Relaxed structures: amorphous SiO2/HfO2 with an oxide layer of 50% Al and 50% Mo

Each slab has the added oxide between SiO2 below and HfO2 above. Learned potentials melted, quenched and relaxed it. DFT then relaxed only its middle, for up to 12 steps.

A slab (Al4Hf24Mo4O114Si24), relaxed in r2SCAN:
170
Lattice="10.5 0 0 0 10.5 0 0 0 30" pbc="T T F"
O 7.074 5.351 5.444
O 8.519 3.264 5.515
O 4.987 6.878 5.604
O 9.658 9.838 5.636
O 0.181 1.954 5.784
O 0.359 4.674 5.796
O 10.15 7.222 5.807
O 5.812 2.971 5.883
O 3.707 4.437 5.919
O 2.232 6.563 5.874
O 7.643 7.976 5.885
Si 7.146 3.866 6.113
Si 6.57 6.749 6.095
Si 9.993 3.36 6.207
Si 3.713 6.039 6.267
Si 9.18 8.419 6.312
Si 0.029 0.477 6.435
Si 0.732 6.16 6.376
O 3.584 1.677 6.527
Si 4.358 3.107 6.616
O 1.559 10.446 6.644
Si 2.772 0.63 7.486
O 7.267 3.893 7.738
O 6.54 6.491 7.683
O 9.819 3.483 7.818
O 9.779 0.637 7.88
O 3.912 6.239 7.871
O 9.44 8.628 7.931
O 0.684 6.24 8.006
O 3.672 9.899 8.088
O 4.418 3.445 8.187
O 2.139 1.494 8.714
Si 8.556 4.02 8.692
Si 5.299 6.483 8.695
O 8.817 5.601 9.015
Si 9.726 9.904 8.956
O 5.22 8.018 9.299
Si 10.319 6.204 9.368
Si 4.331 9.377 9.496
Si 4.479 3.898 9.707
O 5.363 5.279 9.789
O 0.549 10.193 9.828
O 8.32 3.031 9.937
O 8.402 9.774 9.869
Si 1.29 1.141 10.087
O 5.102 0.119 10.226
O 2.961 4.081 10.245
O 10.337 7.571 10.252
O 0.245 2.362 10.422
O 0.667 5.232 10.373
O 3.128 8.944 10.495
O 5.011 2.713 10.611
Si 2.114 5.152 11.042
Si 9.268 2.359 11.072
O 3.087 6.42 11.24
O 2.086 0.976 11.448
Si 5.21 1.301 11.351
Si 8.393 9.897 11.482
O 9.057 0.866 11.654
Si 3.089 7.962 11.771
O 6.717 1.545 11.913
Si 10.467 7.763 11.899
O 6.919 9.45 11.98
O 9.518 9.024 12.255
O 8.8 3.176 12.414
O 1.54 8.061 12.354
O 1.775 4.678 12.614
O 9.768 6.525 12.632
O 4.36 1.066 12.7
O 4.451 8.275 12.674
Si 7.356 2.594 12.937
Al 2.683 0.908 13.031
Si 6.044 8.689 13.159
O 6.353 3.748 13.425
O 6.934 7.405 13.535
Al 8.521 6.718 13.857
O 2.047 2.29 14.081
O 2.138 10.176 14.206
Mo 1.644 3.995 14.27
O 7.602 1.844 14.434
O 5.934 9.769 14.368
O 8.2 5.136 14.694
O 0.153 4.237 15.097
Al 6.434 0.677 15.202
Hf 6.939 3.741 15.343
O 9.529 7.238 15.255
O 2.824 4.741 15.368
O 2.096 7.595 15.821
Mo 2.238 9.389 15.833
O 5.507 2.069 15.899
O 7.258 6.877 16.299
O 5.472 4.778 16.412
Hf 9.316 5.73 16.4
O 3.77 9.759 16.404
O 7.283 0.118 16.7
O 4.338 7.19 16.944
O 8.092 4.049 17.051
Hf 2.632 5.997 17.061
O 1.087 9.943 17.12
Mo 5.895 6.413 17.212
O 0.691 5.735 17.403
Hf 4.618 2.784 17.543
O 3.29 4.249 18.067
O 6.39 8.362 18.165
Mo 7.499 9.689 18.199
O 3.626 1.356 18.314
O 8.873 6.125 18.437
O 9.1 8.977 18.355
O 6.196 2.96 18.707
O 6.164 5.774 18.866
O 9.813 0.94 19.004
O 2.57 6.443 19.076
Hf 0.47 9.754 19.081
Hf 7.91 4.287 19.154
Hf 0.148 6.064 19.364
O 9.881 4.029 19.499
O 2.564 9.541 19.512
O 7.045 0.151 19.647
O 0.53 7.94 19.951
O 1.641 2.714 20.116
Hf 2.935 4.323 20.13
Hf 2.929 1.053 20.198
Hf 6.066 1.806 20.431
Hf 10.112 2.203 20.412
O 4.869 7.811 20.419
O 7.987 2.62 20.526
O 4.239 2.769 20.465
Hf 2.977 7.845 20.483
Al 5.973 6.401 20.648
O 0.946 0.357 20.843
O 7.578 5.488 20.81
O 4.652 0.294 20.913
O 1.248 5.261 20.885
O 4.513 5.346 20.911
O 2.765 1.463 22.48
O 6.27 1.46 22.479
O 9.768 1.463 22.483
O 2.765 6.714 22.481
O 6.27 6.71 22.477
O 9.771 6.711 22.477
O 2.768 4.184 22.676
O 6.268 4.183 22.67
O 9.769 4.183 22.678
O 2.767 9.436 22.678
O 6.269 9.432 22.673
O 9.767 9.434 22.673
Hf 1.016 0.05 22.965
Hf 4.519 0.048 22.962
Hf 8.018 0.05 22.963
Hf 1.019 5.299 22.965
Hf 4.518 5.298 22.961
Hf 8.019 5.297 22.959
Hf 2.768 2.711 24.065
Hf 6.268 2.712 24.062
Hf 9.768 2.712 24.069
Hf 2.767 7.962 24.066
Hf 6.269 7.96 24.062
Hf 9.767 7.961 24.063
O 1.018 1.417 24.44
O 4.517 1.415 24.434
O 8.018 1.417 24.439
O 1.016 6.667 24.439
O 4.52 6.664 24.435
O 8.019 6.666 24.432
O 1.018 3.86 24.492
O 4.519 3.857 24.488
O 8.014 3.86 24.49
O 1.015 9.11 24.491
O 4.519 9.107 24.489
O 8.017 9.108 24.49

A slab (Al4Hf24Mo4O114Si24), relaxed in r2SCAN:
170
Lattice="10.5 0 0 0 10.5 0 0 0 30" pbc="T T F"
O 1.726 0.815 5.458
O 8.563 4.352 5.511
O 8.873 7.211 5.591
O 9.904 9.843 5.579
O 4.494 1.259 5.657
O 7.326 1.817 5.782
O 9.898 2.016 5.816
O 2.766 3.223 5.839
Si 0.227 0.651 6.12
O 5.592 3.574 6.063
O 6.58 5.995 6.12
Si 2.967 1.622 6.15
Si 8.563 2.838 6.197
Si 8.208 5.837 6.167
Si 5.797 2.002 6.325
O 1.761 5.754 6.344
Si 9.53 8.482 6.407
Si 2.728 4.519 6.793
Si 5.654 4.928 6.928
O 0.451 7.987 6.961
O 4.114 5.325 7.054
Si 1.43 6.865 7.495
O 8.553 8.902 7.62
O 0.432 0.506 7.736
O 2.876 1.287 7.744
O 8.64 5.703 7.738
O 8.455 3.114 7.811
O 5.712 1.647 7.896
O 2.737 7.598 8.125
O 2.188 3.916 8.208
O 6.353 4.644 8.375
Si 7.969 4.474 8.585
Si 1.719 0.686 8.719
O 0.811 6.047 8.747
O 6.681 10.021 9.038
Si 8.082 9.222 9.117
Si 6.003 0.956 9.291
Si 1.697 4.854 9.427
O 2.117 9.795 9.361
Si 2.825 8.389 9.516
O 4.394 8.451 9.926
O 1.542 1.644 10.002
O 7.178 1.755 10.047
O 8.056 7.859 10.005
O 8.991 10.25 10.018
O 8.375 4.571 10.14
O 4.663 0.906 10.195
O 3.025 5.362 10.236
O 9.626 2.23 10.529
O 0.817 4.1 10.517
Si 8.509 1.129 10.731
O 2.055 7.665 10.766
Si 0.619 2.571 10.943
Si 2.82 6.402 11.457
Si 7.61 7.644 11.543
Si 4.736 8.437 11.52
Si 8.048 4.659 11.749
Si 4.362 0.79 11.795
O 6.307 8.552 11.8
O 7.307 6.115 11.882
O 7.003 3.484 12.12
O 4.181 7.02 12.095
O 4.025 9.735 12.165
O 8.196 1.052 12.321
O 3.166 1.717 12.317
O 5.662 1.214 12.586
O 0.762 2.405 12.561
O 1.96 5.683 12.622
O 8.692 8.212 12.674
O 9.245 4.638 12.841
Si 6.995 2.042 12.874
Mo 1.984 1.74 13.845
O 1.663 7.82 14.049
O 1.882 10.469 13.99
Si 2.014 6.193 14.146
O 7.066 2.255 14.425
Mo 8.53 8.146 14.522
Al 9.507 4.806 14.567
O 3.441 6.063 14.809
O 3.303 2.459 14.869
O 8.769 6.451 14.938
O 0.791 5.438 15.007
O 6.926 8.647 15.005
O 0.947 2.286 15.3
O 9.774 9.048 15.318
Mo 2.186 8.975 15.409
O 3.876 9.235 15.539
O 8.902 3.792 15.811
Al 4.462 5.717 16.201
Hf 7.524 2.37 16.286
O 5.968 4.826 16.259
O 8.961 0.906 16.42
Al 2.306 2.963 16.4
O 1.403 10.349 16.427
O 1.882 7.728 16.645
O 6.274 0.709 16.675
O 3.261 4.522 16.837
Hf 5.905 9.345 16.876
Hf 1.129 5.624 17.178
O 4.567 7.19 17.225
Mo 10.34 0.285 17.297
O 1.162 3.772 17.672
O 7.509 8.704 17.713
O 3.019 2.045 17.774
Al 6.593 4.752 17.849
O 7.148 3.102 18.183
O 10.237 6.367 18.314
O 0.301 1.543 18.362
O 9.951 9.483 18.451
O 4.695 9.616 18.491
O 7.463 6.056 18.594
O 2.342 5.987 18.81
Hf 3.453 3.89 18.905
Hf 8.647 7.656 18.945
Hf 3.497 7.837 18.912
O 2.195 9.554 18.893
O 5.199 4.813 19.037
Hf 3.549 0.655 19.082
O 4.64 2.253 19.731
Hf 6.612 2.534 20.214
O 4.773 7.316 20.205
Hf 0.797 6.087 20.321
Hf 0.634 2.522 20.424
O 10.312 4.319 20.406
Hf 6.31 6.134 20.376
O 10.177 7.808 20.408
Hf 0.775 9.55 20.384
O 2.38 4.015 20.578
O 10.281 0.759 20.657
O 2.338 0.92 20.669
O 7.528 1.003 20.719
O 7.613 7.623 20.651
O 2.187 7.758 20.723
O 7.309 4.321 20.814
O 1.097 2.543 22.399
O 6.347 2.543 22.405
O 1.095 6.044 22.4
O 6.345 6.045 22.405
O 1.094 9.542 22.4
O 6.343 9.544 22.406
O 3.626 2.544 22.598
O 8.874 2.544 22.602
O 3.623 6.043 22.599
O 8.872 6.047 22.603
O 3.622 9.544 22.599
O 8.872 9.545 22.602
Hf 2.511 0.794 22.883
Hf 7.761 0.795 22.891
Hf 2.513 4.292 22.884
Hf 7.762 4.294 22.889
Hf 2.51 7.793 22.884
Hf 7.759 7.795 22.892
Hf 5.097 2.542 23.989
Hf 10.35 2.543 23.987
Hf 5.095 6.042 23.989
Hf 10.348 6.044 23.986
Hf 5.094 9.543 23.99
Hf 10.348 9.543 23.987
O 1.143 0.794 24.354
O 3.95 0.794 24.412
O 6.392 0.793 24.362
O 9.203 0.795 24.415
O 1.144 4.292 24.354
O 3.951 4.293 24.413
O 6.392 4.293 24.359
O 9.204 4.296 24.414
O 1.143 7.794 24.357
O 3.95 7.793 24.411
O 6.391 7.793 24.364
O 9.203 7.796 24.416

A slab (Al4Hf24Mo4O114Si24), relaxed in r2SCAN:
170
Lattice="10.5 0 0 0 10.5 0 0 0 30" pbc="T T F"
O 9.453 1.031 5.424
O 2.692 1.472 5.436
O 0.976 9.902 5.416
O 9.105 8.671 5.622
O 3.424 9.337 5.609
O 3.265 4.152 5.658
O 4.354 6.725 5.682
O 8.498 3.562 5.805
Si 9.963 10.041 5.935
Si 2.359 10.477 6.031
O 0.69 3.065 6.054
O 5.934 4.643 6.094
O 8.193 6.123 6.149
Si 9.647 2.476 6.219
Si 2.338 2.895 6.186
Si 4.397 5.188 6.297
Si 4.208 8.184 6.429
Si 7.524 4.675 6.534
O 5.645 8.907 6.707
Si 8.807 7.499 6.755
O 10.143 7.243 7.619
O 9.979 10.101 7.557
O 2.252 0.192 7.663
O 2.799 2.696 7.743
O 9.347 2.107 7.782
O 3.351 7.867 7.782
O 7.481 0.161 7.909
O 3.961 5.355 7.865
O 7.769 8.031 7.862
Si 6.704 9.219 7.892
O 7.533 4.379 8.12
Si 9.003 0.622 8.339
Si 2.952 1.328 8.607
Si 3.072 6.487 8.617
O 1.5 6.109 8.751
O 4.458 0.77 8.871
Si 0.185 6.95 9.085
O 5.943 9.121 9.305
Si 7.341 4.102 9.714
O 9.346 0.456 9.866
O 2.256 1.665 10.044
O 9.743 5.988 9.959
O 0.44 8.247 10.01
Si 4.995 10.22 10.007
O 3.592 6.715 10.117
O 6.585 2.738 10.237
O 8.793 3.701 10.306
O 6.636 5.446 10.357
O 0.942 3.987 10.498
O 3.803 9.37 10.675
Si 9.999 4.629 10.802
O 5.815 0.463 11.164
Si 1.536 2.617 11.168
Si 3.646 7.866 11.249
Si 9.688 0.683 11.418
Si 6.775 1.703 11.512
Si 0.594 8.406 11.63
O 0.192 1.891 11.706
Si 6.224 6.11 11.799
O 5.13 7.372 11.922
O 2.146 7.95 11.946
O 8.222 1.108 11.986
O 0.007 9.889 11.968
O 2.44 3.002 12.419
O 9.739 4.93 12.377
O 7.604 6.553 12.543
O 10.119 7.479 12.516
O 5.507 4.911 12.607
O 6.213 2.396 12.857
Si 9.154 6.297 13.032
Si 5.571 3.655 13.586
O 3.826 9.188 13.59
Al 2.582 3.164 14.127
O 3.826 6.467 14.13
O 4.285 3.372 14.446
Mo 4.502 7.962 14.549
O 9.22 6.203 14.631
O 6.723 4.125 14.753
O 6.444 8.193 14.807
O 2.195 1.517 14.852
O 1.81 4.258 15.276
O 8.48 10.073 15.54
O 4.545 0.627 16.044
O 3.962 8.225 16.23
Mo 7.456 8.892 16.152
Al 9.326 6.129 16.318
Mo 2.932 0.978 16.374
Mo 6.615 4.37 16.518
O 5.602 5.797 16.808
O 8.294 4.763 16.934
O 8.466 7.588 16.903
O 2.19 9.908 16.992
O 5.94 2.923 17.228
Hf 1.836 4.386 17.166
O 2.912 2.55 17.311
O 0.237 6.02 17.351
O 6.44 9.627 17.41
O 0.322 3.088 17.567
Al 2.776 8.269 17.564
O 2.869 6.404 17.794
Hf 4.78 6.278 18.716
O 3.893 4.362 18.896
O 4.062 8.365 18.856
O 1.527 8.346 19.018
O 4.267 0.919 19.079
O 6.397 4.638 19.144
O 6.725 1.133 19.196
O 1.514 0.789 19.256
Hf 5.294 2.743 19.297
Hf 0.321 6.576 19.314
O 6.433 7.787 19.282
Hf 5.596 9.803 19.323
Hf 0.286 2.469 19.376
O 1.185 4.578 19.405
Al 0.435 9.791 19.706
O 9.656 0.579 19.779
O 9.722 8.409 19.863
O 9.028 6.01 20.019
O 9.037 3.015 20.272
Hf 2.774 4.52 20.643
Hf 7.729 4.574 20.621
O 3.953 6.316 20.609
Hf 7.9 7.814 20.596
Hf 2.936 0.97 20.671
Hf 8.004 1.204 20.655
Hf 2.919 8.114 20.698
O 3.957 2.781 20.842
O 4.141 9.74 20.976
O 7.033 9.759 20.974
O 1.476 2.71 21.122
O 6.617 2.812 21.12
O 1.448 6.458 21.088
O 1.48 9.712 21.195
O 6.802 6.247 21.291
O 2.667 1.03 22.801
O 7.917 1.03 22.803
O 2.666 4.524 22.799
O 7.916 4.526 22.804
O 2.665 8.029 22.797
O 7.914 8.028 22.802
O 0.139 1.033 22.997
O 5.388 1.025 22.991
O 0.137 4.528 22.995
O 5.388 4.522 22.996
O 0.137 8.029 22.997
O 5.387 8.024 22.993
Hf 1.256 2.781 23.285
Hf 6.506 2.774 23.284
Hf 1.251 6.278 23.281
Hf 6.502 6.274 23.285
Hf 1.253 9.78 23.283
Hf 6.504 9.775 23.284
Hf 3.921 1.024 24.384
Hf 9.169 1.029 24.388
Hf 3.917 4.522 24.385
Hf 9.169 4.527 24.388
Hf 3.915 8.023 24.382
Hf 9.166 8.027 24.387
O 2.625 2.778 24.76
O 5.067 2.771 24.81
O 7.875 2.778 24.761
O 10.317 2.78 24.814
O 2.621 6.279 24.752
O 5.062 6.272 24.808
O 7.871 6.281 24.759
O 10.313 6.277 24.81
O 2.623 9.775 24.756
O 5.065 9.774 24.806
O 7.872 9.778 24.759
O 10.314 9.78 24.808

A slab (Al4Hf24Mo4O114Si24), relaxed in r2SCAN:
170
Lattice="10.5 0 0 0 10.5 0 0 0 30" pbc="T T F"
O 9.097 1.572 5.368
O 8.231 4.339 5.457
O 7.171 6.848 5.458
O 8.261 9.441 5.514
O 0.413 10.182 5.757
Si 9.341 0.075 6.019
O 5.529 4.785 6.128
Si 7.1 5.345 6.138
Si 7.196 8.347 6.146
O 3.192 10.084 6.109
Si 8.939 3.014 6.16
O 5.653 8.899 6.164
O 5.599 0.946 6.342
O 2.897 3.779 6.581
O 10.487 3.394 6.671
Si 4.717 10.113 6.729
Si 1.708 10.411 6.741
O 1.726 1.472 7.18
O 7.702 2.66 7.184
Si 1.526 3.075 7.245
Si 4.393 4.19 7.187
Si 6.295 1.896 7.481
O 9.164 0.213 7.637
O 7.541 5.536 7.698
O 7.702 8.119 7.675
O 5.116 2.912 7.883
O 1.435 9.415 7.997
O 4.487 10.1 8.338
O 4.138 5.215 8.42
Si 7.386 6.855 8.642
O 6.744 0.899 8.672
O 1.603 3.578 8.778
Si 8.28 0.438 8.957
O 5.848 6.997 9.141
O 9.029 1.696 9.629
Si 1.516 9.288 9.59
Si 4.979 5.749 9.704
O 8.429 6.706 9.852
Si 4.352 10.023 9.95
O 3.026 9.116 10.145
O 8.171 9.765 10.063
O 0.738 8.005 10.191
O 0.836 0.107 10.259
Si 1.299 3.793 10.334
O 5.965 4.591 10.329
O 5.625 9.335 10.611
O 4.064 0.929 10.732
O 10.26 3.617 10.78
O 1.719 5.263 10.816
O 4.066 6.318 10.9
Si 9.229 2.397 11.047
O 2.278 2.788 11.089
Si 7.092 9.485 11.274
O 7.799 2.965 11.542
Si 8.403 6.793 11.474
Si 6.829 4.245 11.673
Si 3.101 1.638 11.828
Si 2.786 5.944 11.809
Si 0.615 7.827 11.811
Si 0.587 0.243 11.876
O 7.508 8.051 11.902
O 9.923 1.349 12.095
O 7.744 5.483 12.1
O 9.887 6.837 12.097
O 7.086 0.058 12.439
O 2.001 7.222 12.426
O 2.019 0.654 12.506
O 0.256 9.271 12.465
O 5.834 4.049 12.921
O 3.908 2.356 13.027
O 3.297 4.978 13.02
Si 4.348 3.833 13.477
Al 6.922 10.255 14.134
O 5.468 9.156 14.435
O 6.223 1.217 14.871
O 8.252 9.509 14.899
O 3.069 0.156 15.056
O 4.546 3.896 15.109
Mo 4.112 9.443 15.566
O 3.128 7.969 15.891
O 10.243 0.97 15.982
O 7.138 4.514 16.003
Al 9.21 8.742 16.049
Hf 6.196 2.645 16.077
O 0.404 8.392 16.2
O 2.038 3.501 16.355
O 8.435 7.12 16.467
Al 3.669 4.138 16.641
O 0.561 5.707 16.851
O 7.823 1.89 17.009
Mo 7.375 5.881 17.139
Hf 1.654 7.406 17.226
O 4.695 9.93 17.216
Mo 9.425 1.145 17.437
O 4.692 2.877 17.437
O 3.273 5.63 17.544
O 9.032 9.767 17.532
O 10.082 3.047 17.602
Mo 0.945 4.14 17.636
O 5.833 6.598 17.571
O 7.969 5.177 18.639
O 3.022 8.066 18.765
O 0.326 0.635 18.928
O 2.206 3.639 18.932
O 2.997 1.027 19.084
O 0.499 7.758 19.1
Hf 4.15 9.842 19.171
O 8.413 0.872 19.319
O 0.16 4.987 19.298
Hf 4.388 6.398 19.257
O 5.205 4.506 19.407
O 8.548 7.781 19.416
Hf 4.271 2.596 19.599
Hf 9.396 9.64 19.622
O 5.493 0.819 19.7
O 5.443 8.283 19.73
Al 9.646 6.375 19.889
O 2.813 6.123 20.54
Hf 1.557 1.023 20.587
Hf 6.861 4.492 20.748
Hf 1.759 7.934 20.685
Hf 7.168 1.244 20.789
O 8.07 2.988 20.781
Hf 1.476 4.354 20.78
Hf 7.072 7.774 20.825
O 2.861 9.683 20.835
O 2.889 2.725 21.044
O 8.202 6.024 21.028
O 7.786 9.685 21.044
O 0.377 2.68 21.198
O 5.588 2.762 21.245
O 5.592 6.265 21.195
O 0.279 9.688 21.161
O 0.328 6.361 21.293
O 1.451 0.979 22.867
O 6.703 0.987 22.874
O 1.453 4.483 22.869
O 6.703 4.477 22.874
O 1.452 7.981 22.872
O 6.702 7.981 22.873
O 4.175 0.983 23.063
O 9.424 0.981 23.063
O 4.175 4.481 23.067
O 9.425 4.483 23.065
O 4.176 7.981 23.068
O 9.424 7.982 23.066
Hf 0.039 2.732 23.349
Hf 5.293 2.732 23.359
Hf 0.041 6.233 23.355
Hf 5.289 6.23 23.357
Hf 0.04 9.732 23.353
Hf 5.29 9.733 23.354
Hf 2.703 0.98 24.453
Hf 7.956 0.981 24.457
Hf 2.703 4.479 24.455
Hf 7.955 4.48 24.458
Hf 2.704 7.98 24.456
Hf 7.954 7.981 24.457
O 1.409 2.732 24.822
O 6.66 2.735 24.837
O 1.409 6.232 24.83
O 6.66 6.233 24.83
O 1.409 9.736 24.828
O 6.66 9.735 24.828
O 3.851 2.729 24.881
O 9.104 2.73 24.878
O 3.851 6.23 24.881
O 9.102 6.231 24.881
O 3.85 9.731 24.878
O 9.102 9.732 24.881

A slab (Al4Hf24Mo4O114Si24), relaxed in r2SCAN:
170
Lattice="10.5 0 0 0 10.5 0 0 0 30" pbc="T T F"
O 8.393 4.509 5.304
O 8.244 7.063 5.294
O 7.973 9.884 5.379
O 0.347 5.81 5.515
O 7.394 2.097 5.646
O 5.726 4.216 5.779
O 3.001 4.612 5.808
Si 9.213 5.822 5.83
O 9.852 1.128 5.982
Si 7.237 3.66 6.083
Si 8.273 8.459 6.136
Si 8.248 0.815 6.155
O 0.649 3.451 6.226
Si 1.443 4.853 6.319
O 4.195 2.248 6.415
Si 4.308 3.884 6.502
O 9.821 8.393 6.572
Si 0.405 1.994 6.863
O 1.873 1.411 7.113
O 1.326 9.439 7.382
Si 3.43 1.327 7.503
O 9.158 5.789 7.457
O 7.431 8.527 7.551
O 3.8 10.243 7.607
O 7.784 0.582 7.709
O 7.485 3.846 7.696
O 1.698 5.361 7.849
Si 0.031 8.687 7.975
O 4.382 4.26 8.106
O 3.086 7.684 8.17
Si 2.68 9.255 8.23
O 10.147 2.132 8.258
Si 8.338 4.94 8.554
Si 7.905 9.722 8.589
Si 1.965 6.646 8.788
O 0.535 7.417 8.845
O 9.495 9.501 8.919
O 3.798 1.893 8.975
Si 4.467 3.295 9.412
O 9.542 4.332 9.432
O 1.486 3.491 9.526
Si 10.436 3.027 9.556
O 2.516 9.791 9.774
O 7.396 5.293 9.851
O 6.943 9.8 9.854
O 5.959 3.137 9.984
O 2.206 6.014 10.263
O 3.744 3.986 10.663
Si 2.205 4.432 10.651
Si 6.801 4.138 10.928
O 10.128 2.332 10.982
Si 2.403 10.293 11.323
Si 6.919 9.448 11.427
O 1.854 1.292 11.502
O 7.926 8.127 11.53
O 7.54 3.06 11.918
O 6.158 5.301 11.92
O 5.583 8.643 11.92
O 1.496 3.939 12.007
O 1.41 9.184 11.985
Si 0.847 2.425 12.069
O 7.149 0.369 12.185
O 3.789 10.363 12.188
Mo 7.344 6.629 12.499
O 8.756 5.777 12.749
Si 7.018 1.834 12.905
Si 4.522 9.201 13.073
O 5.467 2.184 13.336
Si 1.698 8.339 13.338
O 3.317 8.169 13.414
O 0.984 6.915 13.532
O 8.963 9.351 13.485
O 0.384 2.243 13.578
O 6.741 7.069 14.072
O 5.426 9.453 14.369
O 7.559 1.938 14.457
O 0.979 9.243 14.534
O 1.449 4.419 14.796
Si 0.772 2.911 15.032
O 5.247 4.333 15.029
Mo 9.672 9.203 14.992
Mo 5.687 2.725 15.169
Mo 1.153 6.161 15.366
Al 6.223 8.229 15.38
O 2.593 7.004 15.734
O 9.929 7.403 15.66
O 1.758 1.93 15.776
O 9.887 3.165 15.807
O 9.563 0.23 15.898
O 7.878 8.695 15.939
O 4.414 1.877 16.05
O 5.092 7.543 16.519
O 3.142 9.875 16.634
Hf 8.715 1.862 16.682
O 6.871 2.881 16.696
Al 2.888 1.05 16.771
O 7.399 6.16 16.934
O 0.683 5.825 16.987
Al 8.579 7.428 17.093
Al 3.578 8.328 17.212
O 9.96 1.86 18.247
O 7.536 0.894 18.271
Hf 6.006 6.504 18.263
O 2.491 1.674 18.384
O 2.443 7.593 18.413
O 5.176 4.559 18.48
O 9.732 7.59 18.45
O 7.241 8.231 18.531
O 5.002 1.039 18.727
Hf 6.076 2.733 18.696
O 4.72 8.553 18.707
O 10.244 4.588 18.801
O 2.242 4.796 19.004
Hf 1.107 3.028 19.119
Hf 0.878 6.418 19.068
Hf 6.218 9.922 19.217
O 7.536 5.928 19.591
O 7.678 2.952 19.805
Hf 8.949 1.176 19.927
Hf 3.531 1.135 20.239
Hf 3.836 4.607 20.198
Hf 8.868 4.559 20.207
Hf 8.469 7.782 20.196
Hf 3.389 8.235 20.307
O 4.712 6.45 20.371
O 7.87 9.892 20.402
O 2.528 9.993 20.365
O 10.396 10.478 20.411
O 5.03 2.928 20.515
O 2.445 2.841 20.64
O 10.278 2.796 20.643
O 9.925 6.289 20.705
O 1.822 7.002 20.868
O 5.115 9.998 20.889
O 7.179 7.359 21.722
O 9.507 8.328 21.955
O 8.986 4.264 22.177
O 3.847 4.692 22.25
Hf 10.272 10.222 22.324
O 3.864 1.313 22.409
O 6.478 1.311 22.359
O 9.185 1.415 22.387
O 6.375 4.758 22.368
O 3.914 8.162 22.374
O 1.093 4.785 22.592
Hf 0.423 6.781 22.575
Hf 5.354 3.039 22.745
Hf 5.46 6.572 22.775
O 1.165 1.126 22.917
Hf 0.022 2.983 22.852
O 1.186 8.73 23.122
Hf 5.261 10.252 23.088
Hf 8.036 7.994 23.447
O 6.06 8.52 23.577
Hf 7.947 4.686 23.77
O 9.339 6.418 23.783
Hf 7.814 1.372 23.923
Hf 2.64 4.788 23.895
O 8.775 9.893 23.886
Hf 2.881 8.135 24.032
Hf 2.74 1.508 24.056
O 3.987 3.109 24.285
O 6.708 3.124 24.253
O 4.066 6.4 24.294
O 6.909 6.36 24.273
O 1.611 6.543 24.336
O 9.183 3.042 24.405
O 1.51 3.118 24.457
O 3.442 10.089 24.48
O 6.198 0.429 24.663
